Relaxed point defects in BiSnSe2I (Pnma)

Each is one defect in a periodic cell, named by the atoms that it adds and removes. Nearby atoms may have rearranged, and its site needn't be the most stable one. Unless it was free, the lattice is the bulk crystal's, which may come from another functional.

I in place of one Sn atom (Bi12I13Se24Sn11, charge +1), loosely relaxed in r2SCAN+rVV10:
60
Lattice="10.3721 0 0 0 12.6423 0 0 0 14.7697" pbc="T T T"
Se 6.607 1.031 0.214
Se 6.799 5.41 0.208
Se 6.658 9.534 0.394
Bi 1.546 5.306 0.557
Bi 1.593 9.46 0.615
Bi 1.544 1.02 0.836
I 5.063 2.693 1.577
Se 0.018 3.195 1.745
Se 0.044 7.302 1.721
Sn 5.337 7.268 1.807
Se 0.014 11.523 1.779
Sn 5.192 11.496 1.802
I 3.369 4.997 3.135
I 3.218 9.384 3.287
I 2.572 0.808 3.806
I 8.431 1.069 4.081
I 8.417 5.29 4.095
I 8.485 9.466 4.192
Sn 0.247 3.081 5.447
Sn 0.17 7.357 5.472
Sn 0.206 11.695 5.567
Se 5.26 7.427 5.682
Se 5.272 11.514 5.65
Se 5.104 3.159 5.792
Bi 6.789 1.046 6.735
Bi 6.794 5.308 6.745
Bi 6.768 9.529 6.818
Se 1.697 5.24 6.93
Se 1.544 9.511 7.054
Se 1.491 1.146 7.216
Se 8.825 3.177 7.641
Se 8.959 7.265 7.772
Se 8.834 11.724 7.864
Bi 3.619 7.402 8.03
Bi 3.592 11.596 8.028
Bi 3.695 3.197 8.165
Sn 10.337 5.231 9.045
Se 5.207 1.035 9.131
Se 5.217 5.375 9.157
Se 5.117 9.545 9.153
Sn 10.052 1.142 9.269
Sn 10.34 9.526 9.314
I 1.952 7.435 10.707
I 1.979 11.65 10.682
I 2.414 3.248 11.324
I 7.122 3.135 11.449
I 7.265 7.521 11.378
I 7.201 11.606 11.465
Sn 5.042 0.966 12.554
Sn 5.224 5.433 12.745
Sn 5.006 9.52 12.927
Se 10.263 5.311 12.994
Se 10.347 9.607 13.018
Se 0.001 1.075 13.176
Se 3.511 3.159 13.822
Bi 8.727 7.341 14.115
Bi 8.779 3.173 14.169
Bi 8.845 11.545 14.165
Se 3.626 7.384 14.382
Se 3.549 11.591 14.375

I in place of one Sn atom (Bi12I13Se24Sn11, charge +3), loosely relaxed in r2SCAN+rVV10:
60
Lattice="10.3721 0 0 0 12.6423 0 0 0 14.7697" pbc="T T T"
Se 6.51 1.145 0.207
Se 6.554 5.136 0.272
Se 6.667 9.504 0.385
Bi 1.614 1.045 0.606
Bi 1.621 5.278 0.588
Bi 1.712 9.498 0.686
I 5.297 3.125 1.566
Se 0.085 3.139 1.735
Se 0.193 7.312 1.834
Sn 5.269 7.391 1.835
Se 0.166 11.588 1.83
Sn 5.264 11.558 1.849
I 3.442 5.181 3.231
I 3.402 1.122 3.275
I 3.313 9.461 3.341
I 8.333 1.053 4.095
I 8.37 5.277 4.13
I 8.414 9.471 4.239
Sn 0.141 3.123 5.248
Sn 0.138 7.37 5.502
Sn 0.122 11.58 5.537
Se 5.153 3.16 5.824
Se 5.263 7.436 5.771
Se 5.244 11.484 5.765
Se 1.773 5.229 6.734
Bi 6.768 1.027 6.793
Bi 6.778 5.304 6.83
Se 1.683 1.093 6.886
Bi 6.736 9.501 6.945
Se 1.492 9.498 7.091
Se 8.913 3.168 7.541
Se 8.906 11.739 7.823
Se 9.003 7.159 7.862
Bi 3.631 3.16 8.111
Bi 3.575 7.391 8.092
Bi 3.538 11.57 8.1
Sn 0.136 5.106 8.86
Sn 10.334 1.151 9.016
Se 5.137 1.034 9.182
Se 5.138 5.335 9.201
Se 5.065 9.497 9.255
Sn 10.28 9.5 9.352
I 1.829 7.385 10.721
I 1.893 11.606 10.757
I 1.933 3.32 11.09
I 7.117 3.14 11.471
I 7.263 11.572 11.54
I 7.222 7.369 11.599
Sn 5.005 0.974 12.472
Sn 5.019 5.347 12.572
Sn 5.097 9.505 12.868
Se 10.282 1.009 13.102
Se 10.225 5.365 13.116
Se 10.284 9.508 13.158
Se 3.228 3.119 13.492
Bi 8.82 3.138 14.177
Bi 8.819 7.424 14.345
Bi 8.813 11.552 14.313
Se 3.646 7.381 14.367
Se 3.632 11.568 14.389

I in place of one Sn atom (Bi12I13Se24Sn11, charge -1), loosely relaxed in r2SCAN+rVV10:
60
Lattice="10.3721 0 0 0 12.6423 0 0 0 14.7697" pbc="T T T"
Se 6.965 0.942 0.256
Se 6.937 5.376 0.27
Se 6.734 9.496 0.379
Bi 1.544 9.498 0.46
Bi 1.599 1.025 0.839
Bi 1.594 5.329 0.818
Se 10.346 7.438 1.641
Se 10.345 11.503 1.641
Se 0.033 3.144 1.771
Sn 5.39 7.345 1.822
Sn 5.411 11.616 1.797
I 4.989 3.109 2.32
I 3.366 9.496 3.12
I 2.578 5.639 3.722
I 2.505 0.697 3.787
I 8.47 5.267 4.045
I 8.322 9.474 4.007
I 8.47 1.033 4.054
Sn 0.192 3.118 5.507
Se 5.234 3.129 5.535
Sn 0.125 7.296 5.487
Sn 0.126 11.625 5.497
Se 5.265 7.374 5.596
Se 5.264 11.551 5.596
Bi 6.783 1.045 6.69
Bi 6.784 5.291 6.681
Bi 6.802 9.492 6.717
Se 1.571 9.471 6.979
Se 1.401 1.031 7.146
Se 1.427 5.278 7.115
Se 8.809 3.16 7.711
Se 8.79 7.353 7.772
Se 8.78 11.596 7.798
Bi 3.607 11.568 7.946
Bi 3.589 3.141 7.968
Bi 3.602 7.353 7.951
Se 5.149 1.096 9.047
Se 5.151 5.247 9.041
Se 5.111 9.499 9.059
Sn 10.302 9.494 9.2
Sn 10.102 1.079 9.309
Sn 10.132 5.279 9.29
I 2.032 3.156 10.641
I 2.011 7.339 10.618
I 1.997 11.615 10.612
I 7.329 3.167 11.393
I 7.076 7.409 11.369
I 7.07 11.563 11.38
Se 0.061 9.481 12.873
Sn 5.043 9.498 12.941
Sn 5.217 1.095 12.991
Sn 5.207 5.246 13.005
Se 0.145 1.108 13.096
Se 0.132 5.267 13.074
Bi 8.842 7.314 13.975
Bi 8.848 11.637 13.975
Bi 8.865 3.16 14.129
Se 3.693 7.303 14.42
Se 3.705 11.673 14.396
Se 3.927 3.16 14.696

I in place of one Sn atom (Bi12I13Se24Sn11, charge -3), loosely relaxed in r2SCAN+rVV10:
60
Lattice="10.3721 0 0 0 12.6423 0 0 0 14.7697" pbc="T T T"
Se 7.159 0.919 0.079
Se 6.933 9.504 0.329
Se 6.911 5.25 0.392
Bi 1.822 5.258 0.616
Bi 1.657 9.496 0.577
Bi 1.86 1.175 0.806
Se 0.086 11.58 1.615
Se 0.17 7.382 1.681
Se 0.197 3.225 1.773
Sn 5.46 7.377 1.85
Sn 5.612 12.085 1.851
I 4.906 2.296 2.261
I 3.43 9.542 3.21
I 3.109 5.472 3.412
I 2.194 0.678 3.998
I 8.26 9.429 3.994
I 8.389 1.041 4.122
I 8.392 5.253 4.11
Sn 0.062 7.335 5.391
Sn 0.142 3.002 5.541
Se 5.191 7.342 5.631
Sn 0.027 11.62 5.556
Se 5.143 11.606 5.647
Se 5.145 3.166 5.67
Bi 6.709 9.517 6.708
Bi 6.651 1.067 6.791
Bi 6.677 5.281 6.775
Se 1.418 5.28 7.001
Se 1.491 9.484 7.032
Se 1.236 0.984 7.273
Se 8.785 7.428 7.624
Se 8.73 3.15 7.751
Se 8.627 11.568 7.841
Bi 3.511 3.164 8.002
Bi 3.498 7.361 7.965
Bi 3.495 11.551 8.014
Se 5.022 1.1 9.147
Se 5.035 5.271 9.14
Se 5.05 9.487 9.084
Sn 10.101 5.293 9.204
Sn 10.134 9.493 9.228
Sn 9.905 1.091 9.416
I 1.669 3.191 10.515
I 1.938 7.33 10.599
I 1.885 11.59 10.66
I 7.361 7.47 11.321
I 7.228 11.55 11.325
I 7.42 3.19 11.399
Sn 5.181 1.131 12.925
Sn 5.229 5.245 13.03
Se 0.134 5.315 13.046
Se 0.195 9.341 12.978
Sn 5.277 9.551 12.974
Se 0.304 1.15 13.184
Se 3.46 3.232 13.802
Bi 9.021 11.608 13.973
Bi 8.866 7.343 14.116
Bi 8.981 3.239 14.169
Se 3.809 7.373 14.41
Se 3.859 11.726 14.441

I in place of one Sn atom (Bi12I13Se24Sn11, charge -2, atomic moments summing to 0.7 μB), loosely relaxed in r2SCAN+rVV10:
60
Lattice="10.3721 0 0 0 12.6423 0 0 0 14.7697" pbc="T T T"
Se 6.911 0.921 0.133
Se 6.836 5.266 0.337
Se 6.837 9.47 0.306
Bi 1.723 5.225 0.591
Bi 1.622 9.448 0.617
Bi 1.695 1.101 0.791
Se 0.09 3.192 1.739
Se 0.102 7.32 1.664
Se 0.055 11.561 1.665
Sn 5.486 11.698 1.804
Sn 5.343 7.263 1.852
I 5.29 2.171 2.252
I 3.182 5.325 3.315
I 3.282 9.506 3.287
I 2.352 0.929 3.907
I 8.325 9.46 3.989
I 8.427 5.29 4.123
I 8.503 1.054 4.187
Sn 0.109 7.379 5.407
Sn 0.152 11.67 5.527
Sn 0.169 3.088 5.583
Se 5.193 11.668 5.632
Se 5.218 3.184 5.667
Se 5.195 7.351 5.658
Bi 6.752 9.562 6.689
Bi 6.717 1.108 6.804
Bi 6.728 5.329 6.802
Se 1.497 5.353 7.036
Se 1.562 9.494 7.067
Se 1.344 1.032 7.244
Se 8.828 7.473 7.634
Se 8.797 3.202 7.798
Se 8.744 11.569 7.767
Bi 3.561 3.197 7.978
Bi 3.559 7.408 8.02
Bi 3.559 11.592 8.014
Se 5.068 1.137 9.137
Se 5.087 5.276 9.147
Se 5.145 9.551 9.079
Sn 10.184 5.369 9.234
Sn 10.185 9.542 9.223
Sn 10.021 1.125 9.401
I 1.749 3.204 10.533
I 2.005 7.382 10.693
I 1.959 11.641 10.679
I 7.32 7.463 11.324
I 7.261 11.561 11.347
I 7.265 3.163 11.43
Sn 5.006 1.124 12.859
Sn 5.205 9.534 12.901
Sn 5.131 5.225 12.965
Se 0.031 5.268 13.015
Se 0.097 9.439 12.989
Se 0.152 1.1 13.138
Se 3.493 3.193 13.917
Bi 8.936 11.544 14.022
Bi 8.873 3.188 14.145
Bi 8.788 7.299 14.088
Se 3.706 7.364 14.405
Se 3.738 11.632 14.422

Se in place of one I atom (Bi12I11Se25Sn12, charge -1), relaxed in r2SCAN+rVV10:
60
Lattice="10.3721 0 0 0 12.6423 0 0 0 14.7697" pbc="T T T"
Se 6.778 5.34 0.335
Se 6.792 9.404 0.344
Se 6.716 1.052 0.394
Bi 1.565 5.271 0.632
Bi 1.568 9.493 0.631
Bi 1.74 1.061 0.758
Se 0.003 7.349 1.696
Se 0.096 3.102 1.764
Sn 5.365 7.365 1.804
Se 0.094 11.599 1.757
Sn 5.149 3.017 2.019
Sn 5.141 11.723 2.031
Se 3.43 1.053 2.995
I 3.142 5.228 3.36
I 3.13 9.503 3.361
I 8.385 1.049 4.077
I 8.406 5.259 4.07
I 8.415 9.476 4.081
Sn 0.118 3.155 5.523
Sn 0.14 7.355 5.485
Sn 0.127 11.565 5.51
Se 5.2 3.112 5.623
Se 5.204 7.358 5.633
Se 5.202 11.594 5.627
Bi 6.753 1.068 6.736
Bi 6.738 5.274 6.715
Bi 6.74 9.502 6.718
Se 1.502 1.052 7.038
Se 1.496 9.477 7.049
Se 1.495 5.27 7.057
Se 8.814 3.168 7.725
Se 8.823 7.372 7.684
Se 8.821 11.577 7.714
Bi 3.58 3.138 8.001
Bi 3.594 7.36 8.013
Bi 3.585 11.58 8.003
Se 5.123 1.072 9.105
Se 5.129 5.274 9.093
Se 5.13 9.509 9.097
Sn 10.218 1.064 9.274
Sn 10.19 5.295 9.264
Sn 10.192 9.488 9.256
I 1.946 3.153 10.642
I 1.949 11.606 10.643
I 1.94 7.376 10.666
I 7.271 7.381 11.33
I 7.163 3.17 11.472
I 7.17 11.592 11.463
Sn 5.087 1.059 12.968
Se 10.326 1.074 13.022
Se 10.36 5.226 13.041
Sn 5.114 5.288 12.954
Sn 5.127 9.471 12.964
Se 10.356 9.557 13.039
Bi 8.753 7.364 14.082
Bi 8.835 3.102 14.162
Bi 8.832 11.624 14.156
Se 3.693 3.204 14.408
Se 3.634 7.375 14.425
Se 3.693 11.533 14.418

Se in place of one Bi atom (Bi11I12Se25Sn12, charge +1), loosely relaxed in r2SCAN+rVV10:
60
Lattice="10.3721 0 0 0 12.6423 0 0 0 14.7697" pbc="T T T"
Se 6.677 1.065 0.319
Se 6.694 5.23 0.359
Se 6.677 9.508 0.366
Bi 1.628 5.317 0.596
Bi 1.614 9.518 0.602
Se 1.283 1.086 0.704
Se 0.1 7.367 1.728
Se 0.111 2.927 1.751
Se 0.099 11.733 1.756
Sn 5.206 3.103 1.862
Sn 5.242 7.355 1.938
Sn 5.222 11.624 1.88
I 3.103 1.04 3.213
I 3.21 5.283 3.315
I 3.234 9.466 3.302
I 8.487 5.188 3.964
I 8.477 9.542 3.968
I 8.394 1.046 4.113
Sn 0.173 7.349 5.491
Sn 0.169 11.585 5.544
Sn 0.173 3.122 5.55
Se 5.2 3.105 5.629
Se 5.258 7.352 5.614
Se 5.204 11.605 5.632
Bi 6.758 1.067 6.74
Bi 6.788 5.259 6.669
Bi 6.791 9.512 6.669
Se 1.562 5.28 7.04
Se 1.569 9.462 7.033
Se 1.548 1.047 7.085
Se 8.863 3.168 7.732
Se 8.828 7.372 7.654
Se 8.861 11.572 7.726
Bi 3.636 3.143 8.035
Bi 3.665 7.357 8.022
Bi 3.639 11.571 8.035
Se 5.164 1.072 9.138
Se 5.243 5.268 9.068
Se 5.241 9.507 9.067
Sn 10.253 5.301 9.227
Sn 10.253 9.473 9.215
Sn 10.236 1.067 9.257
I 1.944 3.181 10.685
I 2.06 7.379 10.69
I 1.954 11.559 10.683
I 7.261 3.144 11.474
I 7.124 7.378 11.519
I 7.217 11.599 11.49
Sn 4.939 1.069 12.944
Sn 5.067 5.247 12.911
Sn 5.064 9.552 12.903
Se 10.309 5.305 13.069
Se 10.302 9.5 13.057
Se 0.079 1.082 13.257
Bi 8.705 3.195 14.149
Bi 8.768 7.368 14.184
Bi 8.72 11.536 14.156
Se 3.567 3.149 14.411
Se 3.611 7.362 14.442
Se 3.589 11.615 14.427

Se in place of one Sn atom (Bi12I12Se25Sn11, charge +2), loosely relaxed in r2SCAN+rVV10:
60
Lattice="10.3721 0 0 0 12.6423 0 0 0 14.7697" pbc="T T T"
Se 6.504 1.197 0.198
Se 6.554 5.103 0.241
Se 6.718 9.476 0.4
Bi 1.702 9.494 0.649
Bi 1.596 1.016 0.674
Bi 1.6 5.31 0.655
Se 5.257 3.117 0.933
Se 0.08 3.143 1.757
Se 0.112 7.338 1.8
Se 0.123 11.559 1.812
Sn 5.233 7.287 1.922
Sn 5.216 11.614 1.938
I 3.331 5.193 3.219
I 3.324 1.093 3.251
I 3.307 9.458 3.303
I 8.37 1.059 4.097
I 8.395 5.277 4.132
I 8.476 9.48 4.181
Sn 0.134 7.344 5.54
Sn 0.142 11.603 5.546
Sn 0.162 3.144 5.55
Se 5.21 7.378 5.711
Se 5.214 11.545 5.707
Se 5.155 3.159 5.757
Bi 6.78 1.079 6.73
Bi 6.767 5.28 6.765
Bi 6.734 9.497 6.812
Se 1.577 1.091 7.1
Se 1.581 5.234 7.079
Se 1.531 9.496 7.069
Se 8.833 3.152 7.728
Se 8.882 7.337 7.796
Se 8.865 11.641 7.781
Bi 3.612 3.165 8.142
Bi 3.588 7.384 8.084
Bi 3.582 11.557 8.082
Se 5.17 1.033 9.146
Sn 10.214 1.054 9.231
Se 5.159 5.339 9.172
Sn 10.238 5.297 9.227
Se 5.14 9.499 9.182
Sn 10.252 9.511 9.266
I 1.939 7.388 10.771
I 1.977 11.577 10.776
I 2.201 3.168 11.026
I 7.057 3.16 11.455
I 7.192 7.359 11.535
I 7.216 11.606 11.523
Sn 5.016 0.985 12.277
Sn 5.011 5.389 12.471
Sn 5.062 9.511 12.985
Se 10.306 1.019 13.08
Se 10.275 5.307 13.074
Se 10.248 9.517 13.109
Se 3.565 3.147 13.955
Bi 8.872 3.128 14.177
Bi 8.812 7.395 14.269
Bi 8.807 11.54 14.288
Se 3.658 7.375 14.407
Se 3.636 11.577 14.434

Se in place of one Sn atom (Bi12I12Se25Sn11, charge +1, atomic moments summing to 0.7 μB), relaxed in r2SCAN+rVV10:
60
Lattice="10.3721 0 0 0 12.6423 0 0 0 14.7697" pbc="T T T"
Se 6.467 1.086 0.177
Se 6.772 5.377 0.288
Se 6.722 9.526 0.436
Bi 1.569 5.318 0.645
Bi 1.616 9.501 0.632
Bi 1.564 1.045 0.719
Se 5.021 2.746 1.052
Se 0.056 3.178 1.773
Se 0.045 7.313 1.765
Se 0.061 11.571 1.788
Sn 5.327 7.256 1.928
Sn 5.113 11.565 1.965
I 3.365 5.123 3.149
I 3.228 9.42 3.33
I 3.03 0.914 3.484
I 8.417 1.065 4.088
I 8.428 5.288 4.146
I 8.483 9.471 4.133
Sn 0.151 7.353 5.525
Sn 0.183 11.605 5.539
Sn 0.177 3.142 5.56
Se 5.219 3.157 5.695
Se 5.221 7.346 5.695
Se 5.254 11.559 5.667
Bi 6.812 1.082 6.717
Bi 6.772 5.274 6.781
Bi 6.771 9.501 6.772
Se 1.554 1.074 7.11
Se 1.582 5.258 7.073
Se 1.572 9.505 7.056
Se 8.862 3.145 7.754
Se 8.901 7.374 7.772
Se 8.867 11.615 7.751
Bi 3.623 3.18 8.081
Bi 3.626 7.377 8.076
Bi 3.621 11.566 8.051
Se 5.186 1.073 9.115
Se 5.164 5.314 9.176
Se 5.176 9.51 9.152
Sn 10.266 9.517 9.233
Sn 10.233 1.062 9.272
Sn 10.278 5.305 9.263
I 2.06 11.613 10.746
I 2.07 3.175 10.824
I 1.944 7.392 10.758
I 7.208 7.445 11.441
I 7.091 3.148 11.477
I 7.204 11.629 11.474
Sn 5.045 0.99 12.27
Sn 5.181 5.466 12.805
Sn 5.041 9.532 13.046
Se 10.319 1.097 13.112
Se 10.254 5.256 13.052
Se 10.323 9.611 13.057
Se 3.582 3.145 14.003
Bi 8.788 3.158 14.218
Bi 8.735 7.345 14.192
Bi 8.831 11.542 14.217
Se 3.671 7.402 14.445
Se 3.57 11.577 14.452

Bi in place of one I atom (Bi13I11Se24Sn12, charge +2), loosely relaxed in r2SCAN+rVV10:
60
Lattice="10.3721 0 0 0 12.6423 0 0 0 14.7697" pbc="T T T"
Se 6.568 9.743 0.444
Se 6.593 5.012 0.472
Bi 1.697 5.275 0.675
Bi 1.709 9.5 0.682
Bi 1.823 1.067 0.952
Sn 5.135 11.8 1.248
Sn 5.141 2.957 1.26
Se 0.17 3.155 1.848
Se 0.241 7.373 1.865
Se 0.199 11.575 1.873
Sn 5.288 7.377 1.983
I 3.387 5.186 3.262
I 3.382 9.556 3.278
Bi 4.304 1.072 3.402
I 8.353 1.053 4.122
I 8.359 5.258 4.099
I 8.343 9.473 4.083
Sn 0.059 3.143 5.55
Sn 0.028 7.353 5.497
Sn 0.062 11.563 5.544
Se 5.118 3.075 5.687
Se 5.131 7.344 5.675
Se 5.122 11.615 5.695
Bi 6.747 1.045 6.796
Bi 6.699 5.311 6.759
Bi 6.703 9.444 6.751
Se 1.487 1.034 7.074
Se 1.465 5.273 7.06
Se 1.471 9.467 7.06
Se 8.773 3.171 7.748
Se 8.709 7.376 7.702
Se 8.765 11.556 7.737
Bi 3.505 3.162 8.066
Bi 3.534 7.352 8.081
Bi 3.513 11.53 8.07
Se 5.066 1.067 9.145
Se 5.112 5.283 9.141
Se 5.118 9.472 9.143
Sn 10.174 9.473 9.244
Sn 10.159 1.048 9.27
Sn 10.176 5.278 9.254
I 1.814 3.194 10.677
I 1.928 7.378 10.739
I 1.829 11.543 10.685
I 7.239 3.18 11.484
I 7.239 11.571 11.501
I 7.19 7.393 11.674
Sn 5.135 1.068 12.299
Sn 5.057 9.488 12.825
Sn 5.081 5.301 12.851
Se 10.288 5.397 13.149
Se 0.132 1.058 13.182
Se 10.299 9.417 13.159
Se 3.443 3.121 14.038
Se 3.436 11.646 14.027
Bi 8.967 3.104 14.224
Bi 8.973 11.633 14.259
Se 3.735 7.373 14.448
Bi 8.87 7.379 14.398
Se 6.66 1.065 14.762

Bi in place of one I atom (Bi13I11Se24Sn12, charge +4), loosely relaxed in r2SCAN+rVV10:
60
Lattice="10.3721 0 0 0 12.6423 0 0 0 14.7697" pbc="T T T"
Se 6.673 1.067 0.152
Se 6.614 5.098 0.47
Se 6.573 9.699 0.465
Bi 1.541 1.077 0.689
Bi 1.618 5.288 0.685
Bi 1.604 9.491 0.683
Sn 5.147 11.769 1.528
Sn 5.203 3.015 1.556
Se 0.037 3.189 1.789
Se 0.109 7.369 1.817
Se 0.041 11.539 1.794
Sn 5.19 7.371 1.976
I 3.194 5.215 3.368
I 3.202 9.545 3.365
I 8.335 9.442 4.037
I 8.407 1.043 4.1
I 8.355 5.271 4.079
Bi 3.773 1.03 4.467
Sn 0.015 3.277 5.272
Sn 0.01 11.419 5.306
Sn 0.162 7.353 5.484
Se 5.237 3.032 5.564
Se 5.236 7.321 5.643
Se 5.227 11.692 5.575
Se 1.78 1.003 6.568
Bi 6.843 5.408 6.82
Bi 6.865 9.313 6.777
Bi 6.923 1.055 6.866
Se 1.458 5.295 7.069
Se 1.482 9.458 7.064
Se 8.899 3.132 7.646
Se 8.699 7.396 7.69
Se 8.852 11.578 7.664
Bi 3.628 3.17 8.006
Bi 3.556 7.363 7.998
Bi 3.635 11.533 8.028
Sn 0.026 1.041 8.864
Se 5.124 1.083 9.127
Se 5.15 5.268 9.103
Se 5.174 9.467 9.093
Sn 10.335 5.214 9.381
Sn 10.328 9.533 9.374
I 1.89 3.17 10.621
I 1.914 11.562 10.644
I 1.932 7.366 10.683
I 7.238 3.147 11.468
I 7.2 11.602 11.479
I 7.103 7.384 11.616
Sn 5.068 1.081 12.632
Sn 5.046 5.289 12.914
Sn 5.029 9.512 12.891
Se 10.28 5.379 13.109
Se 10.273 9.43 13.114
Se 0.078 1.075 13.181
Se 3.493 3.115 14.242
Bi 8.792 3.204 14.179
Bi 8.784 11.542 14.194
Se 3.472 11.656 14.202
Bi 8.805 7.368 14.29
Se 3.678 7.374 14.448

Bi in place of one I atom (Bi13I11Se24Sn12, charge -2), loosely relaxed in r2SCAN+rVV10:
60
Lattice="10.3721 0 0 0 12.6423 0 0 0 14.7697" pbc="T T T"
Se 6.787 5.344 0.34
Se 6.812 9.377 0.346
Se 6.72 1.04 0.421
Bi 1.512 5.248 0.59
Bi 1.521 9.49 0.599
Bi 1.752 1.048 0.935
Se 10.328 7.331 1.647
Se 0.017 3.117 1.72
Se 0.026 11.569 1.724
Sn 5.362 7.363 1.798
Sn 5.09 3.017 2.089
Sn 5.085 11.716 2.133
I 3.112 5.294 3.347
I 3.114 9.439 3.354
Bi 3.247 1.058 3.496
I 8.415 1.045 4.065
I 8.431 5.258 4.086
I 8.434 9.466 4.083
Sn 0.161 7.349 5.45
Sn 0.207 3.104 5.468
Sn 0.19 11.594 5.469
Se 5.227 3.134 5.615
Se 5.256 7.343 5.624
Se 5.233 11.565 5.611
Bi 6.778 1.066 6.719
Bi 6.779 5.261 6.733
Bi 6.774 9.494 6.72
Se 1.516 5.251 7.019
Se 1.514 9.49 7.013
Se 1.481 1.047 7.081
Se 8.848 3.143 7.686
Se 8.879 7.371 7.673
Se 8.838 11.592 7.684
Bi 3.586 3.138 7.996
Bi 3.603 7.354 7.968
Bi 3.591 11.573 7.992
Se 5.138 1.068 9.078
Se 5.11 5.281 9.088
Se 5.126 9.498 9.078
Sn 10.197 5.284 9.225
Sn 10.199 9.493 9.217
Sn 10.157 1.061 9.311
I 1.961 3.131 10.627
I 1.933 7.371 10.625
I 1.964 11.61 10.636
I 7.296 7.382 11.256
I 7.098 3.17 11.432
I 7.12 11.578 11.426
Sn 5.058 1.041 13.037
Se 10.282 1.067 12.967
Se 10.339 5.195 13.002
Sn 5.089 5.264 13.002
Sn 5.102 9.479 13.023
Se 10.347 9.563 13.009
Bi 8.709 7.351 14.027
Bi 8.8 3.054 14.111
Bi 8.809 11.655 14.11
Se 3.686 3.203 14.437
Se 3.613 7.373 14.433
Se 3.687 11.519 14.474

Bi in place of one I atom (Bi13I11Se24Sn12, charge +3, atomic moments summing to 0.6 μB), loosely relaxed in r2SCAN+rVV10:
60
Lattice="10.3721 0 0 0 12.6423 0 0 0 14.7697" pbc="T T T"
Se 6.711 1.059 0.043
Se 6.666 5.035 0.438
Se 6.632 9.705 0.404
Bi 1.707 5.272 0.667
Bi 1.704 9.485 0.664
Bi 1.658 1.061 0.807
Sn 5.21 11.748 1.339
Sn 5.223 2.993 1.362
Se 0.117 3.184 1.818
Se 0.236 7.365 1.847
Se 0.132 11.522 1.824
Sn 5.296 7.363 1.992
I 3.365 5.208 3.279
I 3.369 9.527 3.269
Bi 4.446 1.037 3.737
I 8.288 1.049 4.098
I 8.344 5.271 4.081
I 8.323 9.477 4.068
Sn 0.017 3.163 5.512
Sn 0.008 7.363 5.476
Sn 0.019 11.566 5.511
Se 5.149 7.352 5.647
Se 5.11 3.061 5.686
Se 5.102 11.651 5.692
Bi 6.733 5.359 6.764
Bi 6.744 9.401 6.751
Bi 6.773 1.06 6.887
Se 1.477 1.047 7.022
Se 1.414 5.265 7.049
Se 1.42 9.489 7.049
Se 8.749 3.171 7.731
Se 8.664 7.391 7.7
Se 8.742 11.569 7.725
Bi 3.519 7.366 8.028
Bi 3.464 3.169 8.071
Bi 3.464 11.554 8.075
Se 5.092 5.301 9.112
Se 5.091 9.478 9.107
Se 5.029 1.076 9.16
Sn 10.149 1.058 9.2
Sn 10.201 5.264 9.298
Sn 10.192 9.513 9.291
I 1.814 3.207 10.685
I 1.879 7.377 10.674
I 1.828 11.538 10.695
I 7.297 3.148 11.45
I 7.275 11.591 11.461
I 7.182 7.387 11.634
Sn 5.162 1.064 12.427
Sn 5.084 9.479 12.823
Sn 5.109 5.293 12.856
Se 10.318 5.395 13.119
Se 10.318 9.398 13.12
Se 0.207 1.055 13.25
Se 3.498 3.105 14.125
Se 3.494 11.652 14.102
Bi 8.918 3.175 14.2
Bi 8.915 11.548 14.214
Se 3.773 7.359 14.434
Bi 8.885 7.366 14.36

Bi in place of one I atom (Bi13I11Se24Sn12, charge +1, atomic moments summing to 0.7 μB), loosely relaxed in r2SCAN+rVV10:
60
Lattice="10.3721 0 0 0 12.6423 0 0 0 14.7697" pbc="T T T"
Se 6.681 1.058 0.116
Se 6.748 5.273 0.419
Se 6.615 9.705 0.47
Bi 1.702 5.276 0.684
Bi 1.648 9.488 0.669
Bi 1.86 1.078 0.898
Sn 5.141 11.777 1.295
Sn 5.27 3.072 1.531
Se 0.208 3.128 1.841
Se 0.149 7.355 1.798
Se 0.188 11.608 1.824
Sn 5.326 7.39 1.936
I 3.325 5.207 3.308
I 3.285 9.543 3.303
Bi 3.967 0.934 3.386
I 8.318 1.042 4.095
I 8.346 5.241 4.077
I 8.342 9.461 4.116
Sn 0.031 3.14 5.548
Sn 0.043 7.34 5.507
Sn 0.048 11.551 5.538
Se 5.101 3.044 5.646
Se 5.126 7.361 5.682
Se 5.161 11.539 5.711
Bi 6.668 5.287 6.734
Bi 6.713 1.035 6.78
Bi 6.696 9.451 6.801
Se 1.475 1.036 7.05
Se 1.459 5.251 7.061
Se 1.453 9.455 7.066
Se 8.745 3.159 7.739
Se 8.74 7.318 7.711
Se 8.77 11.558 7.746
Bi 3.51 3.139 8.05
Bi 3.524 7.338 8.072
Bi 3.513 11.54 8.066
Se 5.068 1.059 9.144
Se 5.106 5.264 9.126
Se 5.074 9.473 9.169
Sn 10.157 1.06 9.267
Sn 10.151 5.272 9.253
Sn 10.151 9.46 9.257
I 1.87 3.165 10.681
I 1.899 7.367 10.72
I 1.823 11.558 10.659
I 7.236 3.199 11.498
I 7.275 7.415 11.504
I 7.203 11.588 11.496
Sn 5.135 1.113 12.49
Sn 5.155 5.342 12.919
Sn 5.108 9.471 12.851
Se 0.059 1.094 13.07
Se 10.36 5.32 13.103
Se 10.346 9.493 13.11
Se 3.5 11.616 14.022
Bi 8.981 3.101 14.212
Se 3.609 3.19 14.18
Bi 8.859 7.329 14.241
Bi 8.976 11.655 14.207
Se 3.708 7.395 14.454
